Relaxed structures from a DFT study of SiBr4 adsorbed on bare Rh(111)

They can include metastable forms and reference structures, such as a clean host or a free molecule. Learned potentials proposed many of the starting structures, and made any amorphous part.

A slab (Br4Rh64Si), relaxed in r2SCAN+rVV10 with the first 32 atoms held:
69
Lattice="10.7142 0 0 -5.3571 9.2788 0 0 0 27" pbc="T T F"
Rh 0 1.546 5
Rh 2.679 1.546 5
Rh 5.357 1.546 5
Rh 8.036 1.546 5
Rh -1.339 3.866 5
Rh 1.339 3.866 5
Rh 4.018 3.866 5
Rh 6.696 3.866 5
Rh -2.679 6.186 5
Rh 0 6.186 5
Rh 2.679 6.186 5
Rh 5.357 6.186 5
Rh -4.018 8.506 5
Rh -1.339 8.506 5
Rh 1.339 8.506 5
Rh 4.018 8.506 5
Rh 1.339 0.773 7.187
Rh 4.018 0.773 7.187
Rh 6.696 0.773 7.187
Rh 9.375 0.773 7.187
Rh 0 3.093 7.187
Rh 2.679 3.093 7.187
Rh 5.357 3.093 7.187
Rh 8.036 3.093 7.187
Rh -1.339 5.413 7.187
Rh 1.339 5.413 7.187
Rh 4.018 5.413 7.187
Rh 6.696 5.413 7.187
Rh -2.679 7.732 7.187
Rh 0 7.732 7.187
Rh 2.679 7.732 7.187
Rh 5.357 7.732 7.187
Rh 5.349 -0.001 9.326
Rh 8.04 0.009 9.341
Rh -1.341 2.322 9.329
Rh 1.33 2.316 9.339
Rh 6.703 2.331 9.347
Rh -0.013 4.637 9.34
Rh 2.678 4.643 9.326
Rh 5.363 4.646 9.338
Rh 8.033 4.641 9.339
Rh -1.34 6.968 9.313
Rh 1.349 6.957 9.349
Rh 4.019 6.968 9.335
Rh -2.69 9.27 9.343
Rh 4.014 2.336 9.353
Rh 6.669 6.952 9.401
Rh -5.353 9.275 9.358
Rh 2.696 1.548 11.475
Rh 5.351 1.544 11.482
Rh 8 1.544 11.535
Rh 0.007 1.554 11.528
Rh 4.002 3.815 11.514
Rh -1.333 3.886 11.526
Rh 1.33 3.865 11.466
Rh 6.69 3.863 11.483
Rh -2.592 6.182 11.521
Rh 0 6.204 11.48
Rh 2.611 6.218 11.505
Rh -1.312 8.518 11.476
Rh 1.32 8.523 11.479
Rh 3.986 8.518 11.474
Rh -4.01 8.553 11.599
Rh 5.346 6.196 11.692
Si -3.805 6.595 13.33
Br 9.353 2.322 13.539
Br 3.718 5.303 13.533
Br -3.965 8.782 14.192
Br 7.049 5.4 15.211

A slab (Br4Rh64Si), relaxed in r2SCAN+rVV10 with the first 32 atoms held:
69
Lattice="10.7142 0 0 -5.3571 9.2788 0 0 0 27" pbc="T T F"
Rh 0 1.546 5
Rh 2.679 1.546 5
Rh 5.357 1.546 5
Rh 8.036 1.546 5
Rh -1.339 3.866 5
Rh 1.339 3.866 5
Rh 4.018 3.866 5
Rh 6.696 3.866 5
Rh -2.679 6.186 5
Rh 0 6.186 5
Rh 2.679 6.186 5
Rh 5.357 6.186 5
Rh -4.018 8.506 5
Rh -1.339 8.506 5
Rh 1.339 8.506 5
Rh 4.018 8.506 5
Rh 1.339 0.773 7.187
Rh 4.018 0.773 7.187
Rh 6.696 0.773 7.187
Rh 9.375 0.773 7.187
Rh 0 3.093 7.187
Rh 2.679 3.093 7.187
Rh 5.357 3.093 7.187
Rh 8.036 3.093 7.187
Rh -1.339 5.413 7.187
Rh 1.339 5.413 7.187
Rh 4.018 5.413 7.187
Rh 6.696 5.413 7.187
Rh -2.679 7.732 7.187
Rh 0 7.732 7.187
Rh 2.679 7.732 7.187
Rh 5.357 7.732 7.187
Rh 2.676 0.008 9.342
Rh 5.349 0.009 9.344
Rh 8.029 0.004 9.331
Rh 10.711 0.004 9.332
Rh 1.342 2.321 9.342
Rh 6.684 2.321 9.343
Rh 9.37 2.321 9.327
Rh 0 4.639 9.327
Rh 2.678 4.636 9.342
Rh 5.348 4.637 9.342
Rh 8.027 4.639 9.329
Rh -1.343 6.966 9.329
Rh 1.336 6.962 9.327
Rh 4.013 6.96 9.332
Rh 6.691 6.962 9.327
Rh 4.013 2.322 9.4
Rh 2.644 1.536 11.55
Rh -0.032 1.551 11.481
Rh 8.051 1.55 11.481
Rh -1.348 3.876 11.483
Rh 1.303 3.887 11.479
Rh 4.009 3.902 11.55
Rh 6.713 3.884 11.476
Rh -2.684 6.189 11.486
Rh -0.013 6.189 11.483
Rh 2.659 6.211 11.481
Rh 5.359 6.208 11.48
Rh -4.037 8.493 11.48
Rh -1.347 8.482 11.476
Rh 1.344 8.49 11.481
Rh 4.01 8.51 11.493
Rh 5.379 1.534 11.552
Br 2.182 1.289 14.141
Br 5.801 1.287 14.147
Br 3.991 4.421 14.141
Si 3.99 2.333 14.947
Br 3.984 2.335 17.145

A slab (Br4Rh64Si), relaxed in r2SCAN+rVV10 with the first 32 atoms held:
69
Lattice="10.7142 0 0 -5.3571 9.2788 0 0 0 27" pbc="T T F"
Rh 0 1.546 5
Rh 2.679 1.546 5
Rh 5.357 1.546 5
Rh 8.036 1.546 5
Rh -1.339 3.866 5
Rh 1.339 3.866 5
Rh 4.018 3.866 5
Rh 6.696 3.866 5
Rh -2.679 6.186 5
Rh 0 6.186 5
Rh 2.679 6.186 5
Rh 5.357 6.186 5
Rh -4.018 8.506 5
Rh -1.339 8.506 5
Rh 1.339 8.506 5
Rh 4.018 8.506 5
Rh 1.339 0.773 7.187
Rh 4.018 0.773 7.187
Rh 6.696 0.773 7.187
Rh 9.375 0.773 7.187
Rh 0 3.093 7.187
Rh 2.679 3.093 7.187
Rh 5.357 3.093 7.187
Rh 8.036 3.093 7.187
Rh -1.339 5.413 7.187
Rh 1.339 5.413 7.187
Rh 4.018 5.413 7.187
Rh 6.696 5.413 7.187
Rh -2.679 7.732 7.187
Rh 0 7.732 7.187
Rh 2.679 7.732 7.187
Rh 5.357 7.732 7.187
Rh 2.685 0.007 9.341
Rh 10.704 0.006 9.347
Rh 1.337 2.329 9.329
Rh 6.697 2.329 9.339
Rh 2.666 4.633 9.348
Rh 5.348 4.639 9.319
Rh 8.038 4.633 9.337
Rh -1.335 6.959 9.335
Rh 4.023 6.962 9.336
Rh -0.005 9.276 9.319
Rh 2.679 9.274 9.327
Rh -1.331 2.332 9.366
Rh 4.007 2.325 9.356
Rh 0.011 4.647 9.358
Rh 1.324 6.945 9.374
Rh -4.013 6.952 9.363
Rh -0.018 1.533 11.531
Rh 2.689 1.533 11.537
Rh 5.359 1.533 11.474
Rh 8.034 1.545 11.484
Rh -1.371 3.832 11.507
Rh 6.681 3.843 11.52
Rh 1.352 3.854 11.518
Rh 4.023 3.865 11.516
Rh -2.706 6.227 11.5
Rh 2.74 6.167 11.51
Rh 5.359 6.212 11.525
Rh -4.027 8.5 11.473
Rh -1.357 8.548 11.478
Rh 4.019 8.525 11.492
Rh 1.336 8.611 11.534
Rh -0.001 6.209 11.663
Si 1.557 7.095 13.168
Br -1.5 5.346 13.539
Br 1.341 2.29 13.551
Br 5.34 4.63 13.551
Br 1.593 7.042 15.37

A slab (Br4Rh64Si), relaxed in rev-vdW-DF2 with the first 32 atoms held:
69
Lattice="10.7806 0 0 -5.3903 9.3363 0 0 0 27.1674" pbc="T T F"
Rh 0 1.556 5.031
Rh 2.696 1.556 5.031
Rh 5.39 1.556 5.031
Rh 8.086 1.556 5.031
Rh -1.347 3.89 5.031
Rh 1.347 3.89 5.031
Rh 4.043 3.89 5.031
Rh 6.737 3.89 5.031
Rh -2.696 6.224 5.031
Rh 0 6.224 5.031
Rh 2.696 6.224 5.031
Rh 5.39 6.224 5.031
Rh -4.043 8.559 5.031
Rh -1.347 8.559 5.031
Rh 1.347 8.559 5.031
Rh 4.043 8.559 5.031
Rh 1.347 0.778 7.232
Rh 4.043 0.778 7.232
Rh 6.737 0.778 7.232
Rh 9.433 0.778 7.232
Rh 0 3.112 7.232
Rh 2.696 3.112 7.232
Rh 5.39 3.112 7.232
Rh 8.086 3.112 7.232
Rh -1.347 5.447 7.232
Rh 1.347 5.447 7.232
Rh 4.043 5.447 7.232
Rh 6.738 5.447 7.232
Rh -2.696 7.78 7.232
Rh 0 7.78 7.232
Rh 2.696 7.78 7.232
Rh 5.39 7.78 7.232
Rh 5.382 0.001 9.389
Rh 8.085 0 9.387
Rh 1.342 2.336 9.393
Rh 4.037 2.337 9.388
Rh 6.733 2.341 9.389
Rh 9.429 2.338 9.388
Rh -0.008 4.673 9.392
Rh 2.69 4.672 9.393
Rh 5.386 4.677 9.402
Rh 8.078 4.678 9.403
Rh -1.36 7.004 9.403
Rh 1.342 7.004 9.389
Rh 4.044 7.003 9.403
Rh -2.705 9.335 9.402
Rh 5.39 9.335 9.403
Rh 6.732 7.005 9.459
Rh 6.731 3.866 11.547
Rh -1.33 8.576 11.547
Rh -0.02 1.581 11.555
Rh 2.697 1.579 11.554
Rh 5.385 1.559 11.559
Rh 8.072 1.559 11.556
Rh -1.344 3.875 11.556
Rh 1.34 3.895 11.567
Rh 4.024 3.877 11.554
Rh -2.675 6.212 11.618
Rh 0.015 6.229 11.556
Rh 2.663 6.229 11.556
Rh 5.357 6.214 11.616
Rh -4.051 8.592 11.616
Rh 1.339 8.568 11.556
Rh 4.007 8.579 11.551
Br -2.228 5.954 14.188
Br 4.881 5.956 14.189
Br -4.065 9.134 14.189
Si 6.717 7.014 15.032
Br 6.714 7.016 17.256

A slab (Br4Rh64Si), relaxed in vdW-DF2 with the first 32 atoms held:
69
Lattice="11.1738 0 0 -5.5869 9.6768 0 0 0 28.1583" pbc="T T F"
Rh 0 1.612 5.215
Rh 2.794 1.612 5.215
Rh 5.587 1.612 5.215
Rh 8.381 1.612 5.215
Rh -1.396 4.032 5.215
Rh 1.396 4.032 5.215
Rh 4.19 4.032 5.215
Rh 6.983 4.032 5.215
Rh -2.794 6.451 5.215
Rh 0 6.451 5.215
Rh 2.794 6.451 5.215
Rh 5.587 6.451 5.215
Rh -4.19 8.871 5.215
Rh -1.396 8.871 5.215
Rh 1.396 8.871 5.215
Rh 4.19 8.871 5.215
Rh 1.396 0.806 7.495
Rh 4.19 0.806 7.495
Rh 6.983 0.806 7.495
Rh 9.777 0.806 7.495
Rh 0 3.226 7.495
Rh 2.794 3.226 7.495
Rh 5.587 3.226 7.495
Rh 8.381 3.226 7.495
Rh -1.396 5.645 7.495
Rh 1.396 5.645 7.495
Rh 4.19 5.645 7.495
Rh 6.983 5.645 7.495
Rh -2.794 8.064 7.495
Rh 0 8.064 7.495
Rh 2.794 8.064 7.495
Rh 5.587 8.064 7.495
Rh 2.787 0.002 9.737
Rh 5.581 0.003 9.733
Rh 8.376 0.002 9.732
Rh 11.17 0.001 9.737
Rh 1.391 2.422 9.735
Rh 4.185 2.422 9.732
Rh 6.979 2.423 9.733
Rh 9.771 2.422 9.732
Rh -0.006 4.842 9.735
Rh 2.788 4.842 9.735
Rh 5.582 4.843 9.737
Rh 8.374 4.844 9.738
Rh -1.404 7.26 9.738
Rh 1.391 7.261 9.732
Rh 4.187 7.26 9.737
Rh 6.979 7.26 9.758
Rh -0.012 1.626 11.98
Rh 2.789 1.625 11.98
Rh 5.579 1.617 11.984
Rh 8.371 1.617 11.983
Rh -1.399 4.029 11.98
Rh 1.389 4.037 11.987
Rh 4.177 4.03 11.98
Rh 6.976 4.026 11.976
Rh -2.79 6.449 12.004
Rh 5.567 6.45 12
Rh 0.002 6.455 11.98
Rh 2.777 6.455 11.98
Rh -4.199 8.889 12
Rh -1.396 8.881 11.976
Rh 1.389 8.876 11.983
Rh 4.173 8.881 11.977
Br -2.373 6.211 15.283
Br 5.124 6.21 15.325
Br -4.211 9.396 15.325
Si 6.97 7.268 16.091
Br -4.177 7.253 18.337

A slab (Br4Rh64Si), relaxed in rev-vdW-DF2 with the first 32 atoms held:
69
Lattice="10.7806 0 0 -5.3903 9.3363 0 0 0 27.1674" pbc="T T F"
Rh 0 1.556 5.031
Rh 2.696 1.556 5.031
Rh 5.39 1.556 5.031
Rh 8.086 1.556 5.031
Rh -1.347 3.89 5.031
Rh 1.347 3.89 5.031
Rh 4.043 3.89 5.031
Rh 6.737 3.89 5.031
Rh -2.696 6.224 5.031
Rh 0 6.224 5.031
Rh 2.696 6.224 5.031
Rh 5.39 6.224 5.031
Rh -4.043 8.559 5.031
Rh -1.347 8.559 5.031
Rh 1.347 8.559 5.031
Rh 4.043 8.559 5.031
Rh 1.347 0.778 7.232
Rh 4.043 0.778 7.232
Rh 6.737 0.778 7.232
Rh 9.433 0.778 7.232
Rh 0 3.112 7.232
Rh 2.696 3.112 7.232
Rh 5.39 3.112 7.232
Rh 8.086 3.112 7.232
Rh -1.347 5.447 7.232
Rh 1.347 5.447 7.232
Rh 4.043 5.447 7.232
Rh 6.738 5.447 7.232
Rh -2.696 7.78 7.232
Rh 0 7.78 7.232
Rh 2.696 7.78 7.232
Rh 5.39 7.78 7.232
Rh 2.699 0.008 9.4
Rh 10.77 0.008 9.405
Rh -1.34 2.347 9.422
Rh 1.344 2.343 9.39
Rh 4.031 2.34 9.414
Rh 6.737 2.344 9.399
Rh 0.01 4.677 9.419
Rh 2.683 4.663 9.408
Rh 5.381 4.669 9.381
Rh 8.086 4.663 9.398
Rh -4.039 6.996 9.42
Rh -1.344 7.003 9.398
Rh 1.332 6.991 9.431
Rh 4.048 7.006 9.396
Rh -0.006 9.334 9.38
Rh 2.695 9.332 9.389
Rh 5.391 1.544 11.547
Rh -4.052 8.553 11.545
Rh -0.021 1.541 11.601
Rh 2.706 1.542 11.607
Rh 8.083 1.555 11.557
Rh -1.378 3.856 11.578
Rh 1.359 3.88 11.59
Rh 4.046 3.888 11.587
Rh 6.725 3.866 11.591
Rh 2.756 6.204 11.58
Rh -2.723 6.267 11.572
Rh 5.391 6.253 11.596
Rh -1.366 8.6 11.551
Rh 4.043 8.577 11.565
Rh 1.344 8.663 11.603
Rh -0.002 6.246 11.723
Si 1.559 7.134 13.252
Br 1.349 2.302 13.63
Br 5.374 4.663 13.63
Br -1.511 5.376 13.619
Br 1.592 7.083 15.475

A slab (Br4Rh64Si), relaxed in vdW-DF2 with the first 32 atoms held:
69
Lattice="11.1738 0 0 -5.5869 9.6768 0 0 0 28.1583" pbc="T T F"
Rh 0 1.612 5.215
Rh 2.794 1.612 5.215
Rh 5.587 1.612 5.215
Rh 8.381 1.612 5.215
Rh -1.396 4.032 5.215
Rh 1.396 4.032 5.215
Rh 4.19 4.032 5.215
Rh 6.983 4.032 5.215
Rh -2.794 6.451 5.215
Rh 0 6.451 5.215
Rh 2.794 6.451 5.215
Rh 5.587 6.451 5.215
Rh -4.19 8.871 5.215
Rh -1.396 8.871 5.215
Rh 1.396 8.871 5.215
Rh 4.19 8.871 5.215
Rh 1.396 0.806 7.495
Rh 4.19 0.806 7.495
Rh 6.983 0.806 7.495
Rh 9.777 0.806 7.495
Rh 0 3.226 7.495
Rh 2.794 3.226 7.495
Rh 5.587 3.226 7.495
Rh 8.381 3.226 7.495
Rh -1.396 5.645 7.495
Rh 1.396 5.645 7.495
Rh 4.19 5.645 7.495
Rh 6.983 5.645 7.495
Rh -2.794 8.064 7.495
Rh 0 8.064 7.495
Rh 2.794 8.064 7.495
Rh 5.587 8.064 7.495
Rh 2.799 0.011 9.737
Rh 11.164 0.011 9.743
Rh 1.393 2.429 9.726
Rh 6.983 2.431 9.737
Rh 2.779 4.832 9.749
Rh 5.576 4.84 9.715
Rh 8.382 4.832 9.736
Rh -1.392 7.257 9.735
Rh 4.196 7.262 9.734
Rh -0.004 9.673 9.714
Rh 2.793 9.67 9.723
Rh -1.385 2.437 9.771
Rh 4.175 2.427 9.759
Rh 0.012 4.849 9.761
Rh -4.181 7.248 9.768
Rh 1.377 7.243 9.784
Rh -0.025 1.599 12.024
Rh 2.808 1.597 12.03
Rh 5.589 1.596 11.963
Rh 8.376 1.611 11.976
Rh -1.435 3.993 11.997
Rh 1.411 4.021 12
Rh 4.194 4.03 12.004
Rh 6.966 4.003 12.003
Rh 2.866 6.432 12.017
Rh -2.822 6.502 11.99
Rh 5.59 6.486 12.019
Rh -4.197 8.866 11.959
Rh -1.415 8.918 11.962
Rh 4.2 8.894 11.973
Rh 1.399 8.992 12.047
Rh 0.002 6.48 12.18
Si 1.605 7.388 13.688
Br 1.404 2.37 14.175
Br 5.558 4.815 14.174
Br -1.606 5.557 14.164
Br 1.693 7.371 15.951
